Relaxed structures: Fm-3m CaF2(111) on R-3m NaTmS2(0001)

2 cells of CaF2(111) on 2 of NaTmS2(0001), with [10-1] along [11-20]; the film is strained by +1.5% and +1.5% in the plane and −1.5% along its normal. The learned potential PET-MAD placed the film on the substrate, for up to three pairs of terminations. DFT then relaxed up to 6 Å on each side of the interface, with the rest of the substrate held and the rest of the film rigid, and the same atoms of each slab alone.

The interface (12 Ca, 24 F, 6 Na, 12 S and 6 Tm atoms), relaxed in r2SCAN+rVV10:
60
Lattice="-1.948 3.374 0 -5.844 -3.374 0 0 0 50.4" pbc="T T F"
Na -3.922 -0.015 6.579
S -5.846 -1.124 8.003
S -1.952 -1.127 7.951
Tm -3.918 -2.261 9.539
Tm -1.935 1.131 9.494
S -3.88 0.011 11.05
S -0.018 -0.01 11.056
Na -5.844 -1.125 12.835
Na -1.948 -1.125 12.835
S -3.896 -2.249 14.62
S -1.948 1.125 14.62
Tm -3.896 0 16.11
Tm 0 0 16.11
S -5.844 -1.125 17.6
S -1.948 -1.125 17.6
Na -3.896 -2.249 19.385
Na -1.948 1.125 19.385
S -3.891 -0.003 21.197
S -1.948 3.368 21.172
Tm -5.861 -1.141 22.671
Tm -3.874 2.255 22.685
S -5.865 1.105 24.14
S -1.924 1.131 24.192
Na -3.913 -0.019 25.532
F -3.946 2.204 26.76
F -5.642 -1.024 26.899
Ca -1.789 1.199 27.405
Ca -5.8 1.135 27.652
F -7.744 0.011 28.25
F -3.758 0.063 28.302
F -1.83 1.175 29.816
F -5.763 1.153 29.89
Ca -7.713 0.027 30.605
Ca -3.778 0.05 30.61
F -5.747 -1.087 31.362
F -3.796 2.288 31.358
F -7.694 0.038 32.93
F -3.798 0.038 32.93
Ca -5.745 -1.087 33.686
Ca -3.797 2.287 33.686
F -5.745 1.162 34.441
F -1.849 1.162 34.441
F -5.746 -1.087 36.017
F -3.798 2.287 36.017
Ca -5.745 1.163 36.773
Ca -1.849 1.163 36.773
F -7.693 0.037 37.528
F -3.797 0.037 37.528
F -5.745 1.161 39.105
F -1.849 1.161 39.105
Ca -7.69 0.04 39.865
Ca -3.794 0.04 39.865
F -5.744 -1.089 40.622
F -3.796 2.285 40.622
F -7.697 0.032 42.172
F -3.801 0.032 42.172
Ca -5.745 -1.093 42.937
Ca -3.797 2.281 42.937
F -5.749 1.156 43.72
F -1.853 1.156 43.72

The strained slab of Fm-3m CaF2(111) alone (12 Ca and 24 F atoms), relaxed in r2SCAN+rVV10:
36
Lattice="-1.948 3.374 0 -5.844 -3.374 0 0 0 30.24" pbc="T T F"
F -5.735 -1.095 6.63
F -3.787 2.279 6.63
Ca -5.736 1.154 7.411
Ca -1.84 1.154 7.411
F -7.684 0.029 8.177
F -3.788 0.029 8.177
F -5.738 1.154 9.725
F -1.842 1.154 9.725
Ca -7.687 0.029 10.484
Ca -3.791 0.029 10.484
F -5.739 -1.095 11.243
F -3.791 2.279 11.243
F -7.689 0.03 12.82
F -3.793 0.03 12.82
Ca -5.74 -1.095 13.576
Ca -3.792 2.279 13.576
F -5.739 1.154 14.331
F -1.843 1.154 14.331
F -5.741 -1.095 15.907
F -3.793 2.279 15.907
Ca -5.74 1.154 16.663
Ca -1.844 1.154 16.663
F -7.687 0.029 17.418
F -3.791 0.029 17.418
F -5.74 1.153 18.995
F -1.844 1.153 18.995
Ca -7.685 0.032 19.755
Ca -3.789 0.032 19.755
F -5.738 -1.098 20.512
F -3.79 2.276 20.512
F -7.692 0.023 22.062
F -3.796 0.023 22.062
Ca -5.74 -1.101 22.827
Ca -3.792 2.273 22.827
F -5.743 1.148 23.61
F -1.847 1.147 23.61
